Relaxed crystal structures

Zr2Fe3Si (P63/mmc), relaxed in PBEsol:
{"group": "P6_3/mmc", "cell": {"a": 4.924, "c": 7.915}, "sites": [["Zr", "4f", "1/3", "2/3", 0.0646], ["Si", "2a", 0, 0, 0], ["Fe", "6h", 0.8299, 0.6598, 0.25]]}
